Relaxed structures from a DFT study of one added water molecule (whole or as two hydroxyls) in amorphous In-Ga-Zn oxide (In:Ga:Zn = 4:1:1)

They can include metastable forms and reference structures, such as a clean host or a free molecule. Learned potentials proposed many of the starting structures, and made any amorphous part.

A periodic cell (Ga12H2In48O103Zn12), relaxed in r2SCAN:
177
Lattice="13.1745 0 0 0 13.1745 0 0 0 13.1745" pbc="T T T"
O 11.787 2.365 0.06
O 6.992 9.411 0.055
In 7.847 0.25 0.279
In 10.365 3.823 0.27
Ga 2.963 0.209 0.408
Zn 3.68 8.694 0.366
In 5.672 11.036 0.359
O 1.253 12.79 0.448
Ga 10.933 7.312 0.489
O 7.801 6.512 0.606
O 1.359 3.552 0.651
O 12.751 7.358 0.681
Ga 10.705 10.713 0.835
Ga 6.616 7.88 0.945
O 4.916 7.086 0.966
O 6.332 1.81 1.081
In 0.579 5.56 1.083
O 2.148 9.833 1.201
O 12.662 10.429 1.207
O 3.608 1.708 1.279
O 11.185 12.475 1.324
O 4.033 4.565 1.429
O 4.111 12.256 1.365
O 9.004 1.551 1.531
Zn 13.147 2.619 1.727
O 6.963 12.244 1.802
Ga 2.83 3.253 1.861
O 12.137 4.419 1.891
O 4.76 9.7 1.896
O 9.34 4.287 2.023
O 1.77 6.907 2.109
In 0.502 8.745 2.12
In 0.034 12.456 2.117
Zn 5.373 0.454 2.199
In 7.646 3.002 2.203
O 10.223 7.297 2.183
O 9.731 10.24 2.381
Ga 3.265 10.881 2.405
In 10.548 0.808 2.615
In 8.484 6.269 2.613
In 5.127 5.728 2.749
O 12.582 1.149 2.79
O 6.866 7.746 2.805
Zn 8.297 11.434 2.987
O 1.645 2.874 3.151
O 6.974 4.872 3.206
O 1.857 12.018 3.187
Ga 10.375 8.785 3.299
In 10.906 4.296 3.551
O 12.17 8.765 3.63
Ga 2.361 7.15 3.82
In 5.515 9.088 3.77
O 4.723 0.726 4.016
O 4.243 7.154 4.016
O 1.717 8.853 4.026
O 7.099 2.327 4.133
O 4.364 3.965 4.125
O 9.514 12.768 4.111
O 10.27 2.377 4.245
O 4.101 10.841 4.215
O 6.994 10.723 4.341
O 9.503 5.554 4.505
Ga 5.281 2.435 4.621
O 9.309 8.448 4.729
In 2.734 13.12 4.722
O 2.007 5.696 4.846
In 1.586 3.626 5.013
O 12.59 3.945 4.989
In 8.617 1.282 5.247
Zn 2.523 10.068 5.242
In 7.753 4.681 5.365
Zn 12.638 8.637 5.452
In 5.785 12.096 5.46
O 12.56 0.285 5.587
In 3.992 5.508 5.682
H 6.32 7.342 5.734
O 6.306 8.336 5.703
In 10.871 12.175 5.72
O 1.875 1.538 5.838
In 11.645 2.239 5.934
In 8.104 9.694 5.884
O 6.032 5.607 6.056
Zn 9.741 7.07 6.102
O 1.649 11.717 6.232
Zn 12.204 5.34 6.297
O 11.752 10.355 6.291
O 7.204 0.215 6.42
O 4.159 12.978 6.408
O 5.2 2.515 6.469
O 8.281 3.025 6.54
O 11.681 7.172 6.498
O 10.172 0.825 6.7
O 2.799 3.975 6.798
O 3.707 9.763 6.806
O 9.222 11.255 6.801
O 0.933 8.638 6.854
Ga 0.599 0.395 7.05
O 3.511 6.996 7.147
O 8.579 5.825 7.166
O 6.516 10.731 7.172
In 3.39 1.978 7.393
O 11.204 3.982 7.379
O 9.096 8.592 7.469
In 0.297 10.569 7.548
In 5.486 8.937 7.621
In 6.778 1.99 7.687
O 0.371 5.47 7.744
O 12.742 1.865 7.827
In 3.256 11.729 7.764
Ga 2.643 8.534 7.91
Zn 6.236 5.47 7.979
In 9.284 4.164 8.239
In 10.382 10.107 8.238
O 2.084 0.451 8.279
In 12.925 7.428 8.322
In 7.846 12.019 8.319
O 12.722 12.404 8.285
In 2.529 5.471 8.365
O 6.51 7.348 8.566
In 10.913 0.795 8.665
In 12.955 3.729 8.78
O 2.048 10.243 8.784
O 6.959 3.77 8.929
O 12.252 9.407 8.905
In 8.59 7.428 9.11
O 7.098 0.594 9.225
O 9.582 2.353 9.245
O 4.53 5.389 9.163
O 1.779 7.358 9.182
O 9.906 12.112 9.232
O 4.23 1.917 9.353
O 4.298 8.854 9.374
O 1.725 3.981 9.612
O 4.174 12.131 9.634
O 9.42 5.63 9.915
O 9.855 9.051 10.11
O 7.521 10.809 10.18
Zn 13.07 12.203 10.195
In 2.485 0.635 10.333
In 5.167 3.718 10.253
O 12.436 7.022 10.429
In 5.309 7.226 10.363
In 3.265 10.41 10.534
In 5.487 0.317 10.61
O 11.763 0.611 10.606
O 12.105 3.77 10.7
In 8.212 2.297 10.776
Zn 11.2 5.564 10.832
H 7.085 11.415 10.823
O 7.58 7.654 11.02
In 11.84 9.063 11.038
O 1.649 11.926 10.988
In 1.463 7.315 11.234
O 1.005 1.794 11.316
In 10.259 12.378 11.341
O 6.199 2.21 11.374
Ga 12.353 2.08 11.54
O 5.923 5.481 11.522
O 12.03 11.16 11.514
O 0.801 9.188 11.59
In 1.765 3.684 11.679
In 8.49 9.508 11.73
O 3.611 7.425 11.761
O 9.043 0.774 11.862
In 8.081 5.738 11.869
O 3.781 0.68 11.986
O 3.843 3.69 11.951
O 6.441 12.426 12.149
O 8.654 3.762 12.217
O 1.65 5.663 12.395
O 4.082 10.224 12.359
O 10.468 5.834 12.649
In 4.112 5.639 12.79
In 0.882 10.882 12.762
O 9.295 11.251 12.797
O 10.557 8.939 12.851
Zn 4.913 2.306 12.968

A periodic cell (Ga12H2In48O103Zn12), relaxed in HSE06:
177
Lattice="13.1745 0 0 0 13.1745 0 0 0 13.1745" pbc="T T T"
O 11.858 2.465 0.03
O 7.061 9.416 0.131
In 7.858 0.198 0.281
In 10.415 3.878 0.255
In 5.661 10.986 0.346
Ga 2.985 0.22 0.406
O 1.284 12.784 0.442
Ga 10.923 7.375 0.492
Zn 3.641 8.666 0.477
O 7.667 6.38 0.638
O 1.505 3.683 0.702
O 12.701 7.422 0.823
O 4.906 7.145 0.939
Ga 10.735 10.754 0.87
Ga 6.632 7.873 0.962
O 6.369 1.782 1.053
In 0.544 5.615 1.063
O 3.639 1.722 1.25
O 2.151 9.854 1.234
O 12.686 10.465 1.221
O 4.119 12.239 1.335
O 11.236 12.495 1.373
O 4.251 4.523 1.458
O 9.011 1.471 1.556
Zn 0.066 2.69 1.728
O 6.956 12.217 1.798
Ga 2.94 3.289 1.889
O 12.162 4.446 1.918
O 4.782 9.71 1.917
O 9.363 4.234 2.005
O 1.825 6.93 2.029
O 10.099 7.374 2.132
In 0.078 12.512 2.114
Zn 5.401 0.431 2.2
In 7.677 2.933 2.209
In 0.494 8.785 2.16
O 9.74 10.276 2.397
Ga 3.277 10.899 2.419
In 10.583 0.818 2.638
In 8.495 6.195 2.588
O 12.61 1.205 2.748
In 5.224 5.746 2.818
O 6.809 7.648 2.833
Zn 8.289 11.451 3.01
O 1.745 2.851 3.156
O 1.874 12.049 3.191
O 7.035 4.805 3.261
Ga 10.336 8.798 3.306
In 10.922 4.269 3.551
O 12.129 8.764 3.63
Ga 2.372 7.122 3.762
In 5.511 9.082 3.789
O 4.69 0.716 4.005
O 4.243 7.152 4.006
O 1.69 8.803 4.037
O 7.077 2.194 4.078
O 4.419 3.968 4.147
O 9.538 12.777 4.128
O 10.282 2.372 4.247
O 4.081 10.786 4.215
O 6.984 10.717 4.378
O 9.541 5.552 4.474
Ga 5.291 2.405 4.624
In 2.747 13.114 4.74
O 2.034 5.663 4.782
O 9.293 8.476 4.757
In 1.583 3.61 4.998
O 12.603 3.927 4.993
In 8.618 1.277 5.237
Zn 2.523 10.027 5.256
In 7.774 4.725 5.373
Zn 12.613 8.653 5.449
In 5.81 12.084 5.51
O 12.551 0.298 5.596
In 3.983 5.502 5.686
O 6.283 8.347 5.741
In 10.866 12.192 5.738
H 6.293 7.355 5.763
O 1.881 1.52 5.853
In 11.639 2.239 5.94
In 8.095 9.693 5.925
O 6.024 5.64 6.042
Zn 9.73 7.092 6.125
O 1.659 11.704 6.232
Zn 12.182 5.332 6.294
O 11.747 10.385 6.29
O 7.226 0.205 6.417
O 4.164 12.924 6.405
O 5.197 2.453 6.474
O 8.257 3.031 6.488
O 11.674 7.174 6.491
O 10.171 0.835 6.703
O 2.782 3.965 6.774
O 0.925 8.662 6.849
O 3.712 9.748 6.839
O 9.218 11.25 6.829
Ga 0.594 0.409 7.056
O 8.554 5.803 7.126
O 3.457 6.969 7.148
O 6.533 10.717 7.22
In 3.38 1.984 7.394
O 11.178 3.965 7.352
O 9.089 8.582 7.509
In 0.3 10.589 7.535
In 6.809 1.981 7.67
O 0.336 5.475 7.742
In 5.489 8.95 7.669
O 12.73 1.874 7.831
In 3.239 11.726 7.779
Ga 2.623 8.532 7.921
Zn 6.308 5.491 7.957
In 9.282 4.177 8.232
In 10.392 10.126 8.231
O 2.087 0.453 8.289
In 2.474 5.459 8.334
In 12.902 7.455 8.294
O 12.736 12.417 8.278
In 7.859 12.013 8.36
In 10.894 0.835 8.67
O 6.5 7.362 8.659
In 12.95 3.734 8.764
O 2.037 10.253 8.796
O 6.93 3.764 8.887
O 12.261 9.45 8.879
O 4.5 5.327 9.09
O 7.037 0.565 9.195
O 9.477 2.332 9.191
O 1.739 7.35 9.171
In 8.604 7.501 9.201
O 9.914 12.156 9.234
O 4.18 1.912 9.361
O 4.229 8.815 9.376
O 1.711 3.985 9.599
O 4.183 12.094 9.639
O 9.427 5.649 9.863
O 9.88 9.17 10.106
In 5.153 3.681 10.194
In 5.064 7.087 10.247
O 7.555 10.832 10.227
Zn 13.079 12.223 10.184
In 2.468 0.678 10.342
O 12.336 7.098 10.344
In 5.482 0.291 10.607
O 11.764 0.646 10.601
O 11.968 3.733 10.586
In 3.243 10.42 10.552
In 8.219 2.315 10.805
Zn 11.218 5.581 10.821
H 7.09 11.42 10.859
In 11.844 9.114 11.007
O 1.659 11.944 11.001
O 7.794 7.68 11.129
In 1.366 7.264 11.209
O 1.026 1.873 11.328
O 6.197 2.212 11.335
In 10.273 12.402 11.328
O 5.993 5.506 11.412
Ga 12.365 2.131 11.505
O 12.05 11.195 11.511
O 0.795 9.166 11.622
In 1.787 3.767 11.692
O 3.459 7.069 11.713
O 9.008 0.758 11.849
In 8.547 9.55 11.784
O 3.867 3.735 11.935
In 8.135 5.761 11.87
O 3.784 0.676 11.968
O 8.716 3.791 12.188
O 0.914 5.57 12.182
O 6.413 12.398 12.158
O 4.122 10.046 12.326
O 10.474 5.886 12.654
In 4.41 5.573 12.834
O 10.585 8.996 12.842
In 0.858 10.885 12.765
O 9.338 11.307 12.821
Zn 4.938 2.28 12.946

A periodic cell (Ga12In48O102Zn12), relaxed in r2SCAN:
174
Lattice="13.1745 0 0 0 13.1745 0 0 0 13.1745" pbc="T T T"
O 11.837 2.346 0.031
O 7.045 9.398 0.097
In 7.84 0.339 0.224
In 10.337 3.721 0.25
In 5.739 11.041 0.343
Ga 3.013 0.19 0.387
Zn 3.725 8.695 0.364
O 1.297 12.785 0.42
Ga 11.02 7.199 0.492
O 1.423 3.527 0.624
O 7.868 6.545 0.56
O 12.829 7.325 0.664
O 4.924 7.077 0.937
Ga 6.618 7.852 0.942
Ga 10.79 10.761 0.852
O 6.371 1.837 1.053
In 0.652 5.527 1.075
O 2.192 9.832 1.172
O 12.697 10.428 1.177
O 3.657 1.685 1.268
O 4.161 12.237 1.341
O 11.25 12.517 1.288
O 9.089 1.662 1.413
O 4.089 4.547 1.386
Zn 0.027 2.629 1.714
O 7.029 12.294 1.751
Ga 2.895 3.238 1.857
O 12.195 4.414 1.881
O 4.812 9.69 1.924
O 9.373 4.321 2.001
O 1.832 6.89 2.092
In 0.555 8.734 2.094
In 0.088 12.489 2.098
Zn 5.416 0.459 2.178
In 7.673 3.038 2.186
O 10.282 7.284 2.171
O 9.787 10.252 2.354
Ga 3.314 10.875 2.396
In 10.588 0.864 2.545
In 8.519 6.285 2.595
In 5.15 5.71 2.733
O 12.619 1.169 2.777
O 6.892 7.709 2.779
Zn 8.347 11.475 2.956
O 1.675 2.889 3.121
O 7.007 4.88 3.204
O 1.876 12.012 3.157
Ga 10.429 8.788 3.269
In 10.953 4.335 3.525
O 12.226 8.774 3.597
Ga 2.394 7.135 3.812
In 5.574 9.055 3.807
O 4.746 0.706 3.988
O 4.269 7.107 4.013
O 1.765 8.848 3.995
O 9.568 12.823 4.027
O 7.102 2.273 4.054
O 4.351 3.935 4.063
O 10.313 2.408 4.203
O 4.093 10.904 4.208
O 7.04 10.813 4.281
O 9.549 5.583 4.485
Ga 5.3 2.433 4.582
O 9.378 8.472 4.706
In 2.769 13.095 4.701
O 2.023 5.703 4.862
In 1.633 3.621 4.992
O 12.634 3.94 4.962
In 8.664 1.341 5.173
Zn 2.54 10.065 5.223
In 7.796 4.781 5.378
Zn 12.669 8.642 5.43
In 5.773 12.108 5.373
O 12.585 0.285 5.546
O 6.356 8.433 5.636
In 10.921 12.166 5.613
In 4.033 5.521 5.664
O 1.895 1.517 5.809
In 8.063 9.656 5.828
In 11.682 2.234 5.897
Zn 9.782 7.109 6.086
O 5.985 5.239 6.164
O 1.644 11.731 6.237
O 7.216 0.285 6.296
Zn 12.252 5.337 6.262
O 11.803 10.362 6.253
O 5.18 2.431 6.419
O 4.176 12.959 6.393
O 8.314 3.054 6.495
O 11.724 7.166 6.466
O 9.276 11.232 6.634
O 10.177 0.792 6.661
O 2.82 3.963 6.783
O 0.96 8.632 6.847
O 3.7 9.767 6.781
Ga 0.633 0.357 7.009
O 3.572 7.006 7.148
O 8.63 5.852 7.155
O 6.548 10.792 7.231
O 11.245 3.974 7.339
In 3.389 1.957 7.374
O 9.129 8.604 7.465
In 5.501 8.838 7.462
In 0.315 10.557 7.546
In 6.777 2.074 7.628
O 0.4 5.46 7.728
In 3.296 11.706 7.749
O 12.771 1.842 7.784
Ga 2.675 8.536 7.912
In 7.937 12.252 7.929
Zn 6.257 5.466 8.015
In 9.336 4.178 8.207
In 10.374 10.142 8.18
O 2.098 0.424 8.269
In 2.553 5.459 8.339
In 12.948 7.415 8.295
O 12.705 12.39 8.273
In 10.951 0.781 8.619
O 6.541 7.329 8.586
In 12.992 3.704 8.743
O 2.062 10.238 8.785
O 12.22 9.386 8.866
O 7.015 3.752 8.965
O 7.133 0.608 9.126
In 8.614 7.455 9.107
O 9.639 2.353 9.194
O 4.533 5.37 9.177
O 1.801 7.345 9.169
O 9.784 12.096 9.17
O 4.256 1.901 9.324
O 4.342 8.865 9.303
O 1.753 3.961 9.586
O 4.204 12.117 9.626
O 9.454 5.645 9.896
O 9.785 9.211 10.135
In 5.185 3.682 10.24
Zn 13.119 12.217 10.18
In 2.555 0.619 10.313
In 5.274 7.211 10.316
O 12.437 7.021 10.402
In 3.309 10.387 10.52
In 5.578 0.24 10.577
O 11.764 0.584 10.569
In 8.235 2.282 10.691
O 12.135 3.74 10.658
Zn 11.236 5.527 10.823
O 7.654 7.662 11.036
In 11.857 9.069 10.989
O 1.691 11.913 10.976
In 1.466 7.301 11.222
O 1.031 1.76 11.273
O 6.235 2.155 11.338
In 10.26 12.337 11.288
Ga 12.379 2.052 11.504
O 5.942 5.487 11.497
O 12.051 11.156 11.469
O 0.811 9.179 11.57
In 1.79 3.653 11.65
O 3.619 7.423 11.729
O 9.071 0.754 11.801
In 8.092 5.706 11.837
O 3.871 3.666 11.927
O 3.844 0.652 11.969
In 8.693 9.275 11.999
O 6.526 12.393 12.119
O 8.654 3.73 12.164
O 4.17 10.191 12.332
O 1.689 5.639 12.363
O 10.529 5.744 12.648
In 0.917 10.876 12.738
In 4.122 5.629 12.755
O 10.637 8.811 12.824
O 9.395 11.167 12.771
Zn 4.94 2.279 12.929

A periodic cell (Ga12H2In48O103Zn12), relaxed in r2SCAN:
177
Lattice="13.1745 0 0 0 13.1745 0 0 0 13.1745" pbc="T T T"
O 7.012 9.45 0.068
In 7.784 0.315 0.169
In 10.299 3.759 0.238
Zn 3.633 8.692 0.313
In 5.65 11.045 0.361
O 1.221 12.708 0.42
Ga 2.908 0.205 0.47
Ga 10.929 7.207 0.459
O 7.754 6.498 0.585
O 12.735 7.229 0.721
O 1.393 3.446 0.786
O 4.878 7.164 0.816
Ga 10.714 10.663 0.786
Ga 6.611 7.9 0.87
O 6.255 1.784 1.09
O 12.639 10.348 1.127
In 0.536 5.421 1.204
Zn 12.999 2.499 1.333
O 2.109 9.709 1.255
O 11.228 12.429 1.346
O 8.981 1.605 1.366
O 3.504 1.672 1.431
O 4.072 12.238 1.381
O 3.854 4.709 1.541
O 6.994 12.253 1.712
O 11.988 4.263 1.753
O 4.769 9.738 1.873
O 9.228 4.301 1.975
O 10.185 7.247 2.143
In 0.44 8.636 2.125
In 0.03 12.314 2.085
Zn 5.384 0.365 2.187
In 7.583 3.004 2.167
Ga 2.886 3.221 2.19
O 9.685 10.196 2.295
O 1.536 6.727 2.42
Ga 3.225 10.835 2.382
In 10.487 0.785 2.482
In 5.138 5.942 2.588
In 8.424 6.26 2.609
O 12.677 1.149 2.685
O 6.784 7.716 2.742
Zn 8.32 11.458 2.947
O 6.821 4.89 3.177
Ga 10.307 8.748 3.248
O 1.806 11.98 3.156
O 1.48 3.256 3.461
In 10.801 4.251 3.518
O 12.095 8.825 3.57
In 5.576 9.224 3.727
O 4.233 7.427 3.792
O 4.139 3.308 3.853
O 10.351 2.252 3.997
Ga 2.34 7.128 3.969
O 9.555 12.743 4.023
O 4.907 0.439 4.06
O 1.591 8.785 4.136
O 7.189 2.391 4.152
O 3.993 10.855 4.208
O 7.015 10.751 4.29
In 13.081 2.077 4.545
O 9.401 5.516 4.464
Ga 5.38 2.187 4.601
O 9.218 8.339 4.647
In 2.786 12.903 4.768
O 12.374 4.016 4.885
In 8.862 1.369 5.219
In 2.539 3.819 5.151
O 2.719 5.883 5.238
In 7.703 4.627 5.333
Zn 2.502 9.995 5.278
Zn 12.644 8.632 5.378
In 5.837 12.116 5.468
O 12.575 0.294 5.557
In 10.893 12.14 5.635
O 1.81 1.422 5.677
In 4.706 6.717 5.747
O 6.097 8.408 5.696
In 8.007 9.547 5.841
O 5.873 5.118 6.125
Zn 9.756 7 6.071
O 7.257 0.325 6.239
O 11.824 10.356 6.201
O 1.688 11.608 6.219
Zn 12.237 5.22 6.315
O 5.209 2.39 6.421
O 11.718 7.143 6.37
O 8.43 3.038 6.533
O 4.171 12.967 6.477
O 9.272 11.056 6.578
O 9.933 0.46 6.838
O 0.949 8.65 6.826
O 3.723 9.819 6.876
Ga 0.534 0.557 7.101
O 8.497 5.778 7.123
O 2.686 3.667 7.173
O 6.603 10.846 7.166
O 9.086 8.496 7.429
In 3.493 1.784 7.455
O 0.636 5.501 7.513
O 3.789 7.273 7.483
In 0.268 10.579 7.522
In 6.86 2.06 7.604
In 5.536 9.066 7.706
In 3.213 11.718 7.801
O 12.778 2.018 7.882
Ga 2.528 8.601 7.879
In 8.15 12.335 7.861
O 11.353 4.749 8.024
Zn 6.326 5.397 8.008
In 9.376 4.228 8.233
In 12.907 7.309 8.226
In 10.344 10.035 8.167
O 12.727 12.443 8.22
O 2.055 0.429 8.284
In 2.676 5.495 8.284
In 11.028 0.948 8.504
O 6.512 7.314 8.53
In 13.123 3.876 8.805
O 12.229 9.341 8.818
O 2.059 10.205 8.85
O 6.993 3.693 8.987
O 7.136 0.596 9.096
O 1.784 7.377 9.131
In 8.563 7.413 9.12
O 9.855 11.969 9.143
O 9.65 2.392 9.185
O 4.605 5.342 9.167
O 4.205 1.872 9.456
O 4.876 9.211 9.7
O 4.12 12.181 9.667
O 1.673 4.47 9.875
O 9.29 5.618 9.966
O 9.825 9.018 10.088
Zn 13.056 12.198 10.14
In 5.175 3.694 10.315
H 6.407 10.113 10.253
In 2.502 0.598 10.387
O 12.427 6.948 10.354
In 5.347 7.21 10.365
O 7.243 10.61 10.444
In 5.526 0.333 10.52
O 11.731 0.571 10.493
In 3.306 10.407 10.561
In 8.209 2.295 10.659
Zn 11.15 5.489 10.722
O 12.169 3.77 10.75
O 7.551 7.633 11.049
In 11.852 8.998 10.956
O 1.619 11.896 10.964
H 6.957 11.355 11.096
In 1.407 7.136 11.156
In 10.237 12.327 11.2
O 1.001 1.812 11.263
Ga 12.318 2.048 11.41
O 6.218 2.15 11.395
O 12.029 11.108 11.424
O 5.892 5.444 11.558
O 3.566 7.387 11.632
O 0.767 9.044 11.613
O 8.97 0.691 11.708
In 1.736 3.678 11.794
In 8.585 9.37 11.828
In 8.06 5.684 11.861
O 3.83 3.644 12.011
O 3.773 0.665 12.071
O 6.415 12.378 12.072
O 8.61 3.69 12.18
O 3.976 10.287 12.44
O 1.692 5.665 12.578
O 10.427 5.77 12.592
In 0.859 10.795 12.691
O 9.363 11.202 12.72
In 4.015 5.626 12.773
O 10.569 8.842 12.81
Zn 4.825 2.236 12.994
O 11.657 2.189 13.106

A periodic cell (Ga12H2In48O103Zn12), relaxed in HSE06:
177
Lattice="13.1745 0 0 0 13.1745 0 0 0 13.1745" pbc="T T T"
O 7.028 9.442 0.075
In 7.775 0.297 0.169
In 10.313 3.803 0.218
Zn 3.641 8.699 0.338
In 5.659 11.032 0.358
O 1.239 12.694 0.422
Ga 2.922 0.2 0.463
Ga 10.928 7.225 0.46
O 7.735 6.472 0.569
O 12.725 7.238 0.745
O 1.388 3.479 0.793
O 4.889 7.16 0.817
Ga 10.728 10.681 0.802
Ga 6.621 7.893 0.871
O 6.262 1.769 1.09
O 12.651 10.366 1.125
In 0.537 5.443 1.19
Zn 12.983 2.534 1.339
O 2.115 9.709 1.28
O 8.964 1.534 1.387
O 3.494 1.684 1.403
O 4.077 12.233 1.375
O 11.252 12.434 1.391
O 3.865 4.721 1.546
O 6.999 12.227 1.702
O 11.987 4.299 1.759
O 9.227 4.262 1.949
O 4.788 9.744 1.875
O 10.134 7.27 2.118
In 0.439 8.646 2.126
In 0.052 12.342 2.083
Zn 5.405 0.336 2.193
In 7.607 2.953 2.186
Ga 2.892 3.227 2.177
O 9.698 10.206 2.301
O 1.551 6.743 2.389
Ga 3.229 10.838 2.384
In 10.485 0.775 2.511
In 5.165 5.939 2.581
In 8.424 6.212 2.571
O 12.675 1.175 2.693
O 6.796 7.699 2.738
Zn 8.324 11.456 2.964
O 6.83 4.868 3.171
Ga 10.296 8.744 3.246
O 1.812 12.005 3.159
O 1.517 3.249 3.48
In 10.798 4.224 3.515
O 12.087 8.79 3.551
In 5.588 9.216 3.722
O 4.164 3.279 3.84
O 4.253 7.414 3.784
Ga 2.356 7.124 3.939
O 10.276 2.259 3.974
O 4.911 0.405 4.067
O 7.18 2.334 4.138
O 9.569 12.739 4.053
O 1.571 8.752 4.165
O 3.971 10.816 4.198
O 7.006 10.749 4.307
O 9.4 5.506 4.421
In 13.145 2.074 4.544
Ga 5.386 2.153 4.602
O 9.239 8.373 4.677
In 2.793 12.876 4.786
O 12.357 3.975 4.881
In 2.606 3.83 5.134
In 8.854 1.369 5.232
O 2.737 5.881 5.202
In 7.717 4.665 5.342
Zn 2.504 9.97 5.292
Zn 12.646 8.64 5.367
In 5.851 12.116 5.492
O 12.569 0.323 5.57
O 1.822 1.393 5.686
In 4.697 6.736 5.748
O 6.087 8.422 5.7
In 10.902 12.153 5.658
In 8.012 9.561 5.856
O 5.881 5.151 6.108
Zn 9.772 7.027 6.082
O 11.848 10.379 6.176
O 1.695 11.588 6.23
O 7.266 0.318 6.25
Zn 12.249 5.207 6.305
O 5.205 2.354 6.422
O 11.737 7.138 6.374
O 8.4 3.049 6.517
O 4.172 12.934 6.479
O 9.286 11.058 6.602
O 9.937 0.468 6.853
O 0.951 8.657 6.859
O 3.725 9.809 6.905
Ga 0.53 0.559 7.11
O 2.716 3.674 7.143
O 8.524 5.783 7.09
O 6.62 10.838 7.173
In 3.485 1.785 7.459
O 0.626 5.5 7.534
O 3.76 7.251 7.476
O 9.072 8.51 7.454
In 0.26 10.576 7.522
In 6.86 2.067 7.605
In 5.542 9.073 7.711
In 3.201 11.712 7.807
O 12.786 2.009 7.915
Ga 2.531 8.597 7.907
In 8.158 12.346 7.865
O 11.342 4.695 7.985
Zn 6.281 5.394 8.007
In 9.364 4.244 8.223
In 12.916 7.321 8.22
In 10.325 10.042 8.193
O 12.736 12.438 8.217
O 2.06 0.432 8.287
In 2.658 5.477 8.293
In 11.02 0.996 8.504
O 6.502 7.311 8.536
In 13.104 3.878 8.806
O 12.208 9.353 8.808
O 2.072 10.202 8.875
O 6.957 3.702 8.967
O 7.113 0.592 9.079
O 1.784 7.362 9.148
In 8.546 7.432 9.134
O 9.597 2.399 9.161
O 4.579 5.342 9.178
O 9.831 11.958 9.158
O 4.191 1.876 9.456
O 4.879 9.201 9.698
O 4.126 12.191 9.659
O 1.677 4.392 9.847
O 9.281 5.638 9.944
O 9.817 9.024 10.101
Zn 13.05 12.215 10.134
In 5.163 3.695 10.309
O 12.42 6.969 10.329
H 6.407 10.091 10.278
In 2.496 0.61 10.387
In 5.33 7.205 10.36
In 5.526 0.341 10.516
O 11.709 0.595 10.484
O 7.23 10.596 10.475
In 3.338 10.437 10.563
In 8.211 2.294 10.673
O 12.139 3.773 10.724
Zn 11.143 5.512 10.713
In 11.841 9.01 10.947
O 1.62 11.91 10.963
O 7.554 7.636 11.053
H 6.937 11.345 11.105
In 1.408 7.17 11.166
In 10.231 12.335 11.192
O 0.999 1.823 11.281
Ga 12.318 2.066 11.404
O 6.217 2.161 11.373
O 12.025 11.122 11.41
O 5.885 5.453 11.541
O 3.564 7.371 11.639
O 0.73 9.046 11.638
O 8.943 0.677 11.702
In 1.75 3.683 11.79
In 8.04 5.686 11.843
In 8.597 9.373 11.843
O 3.835 3.661 12.014
O 3.769 0.667 12.058
O 8.642 3.714 12.142
O 6.397 12.382 12.074
O 3.996 10.271 12.433
O 1.665 5.667 12.545
O 10.44 5.791 12.586
In 0.83 10.812 12.675
O 9.395 11.206 12.718
In 4.021 5.631 12.777
O 10.577 8.848 12.8
Zn 4.829 2.231 12.992
O 11.655 2.237 13.094
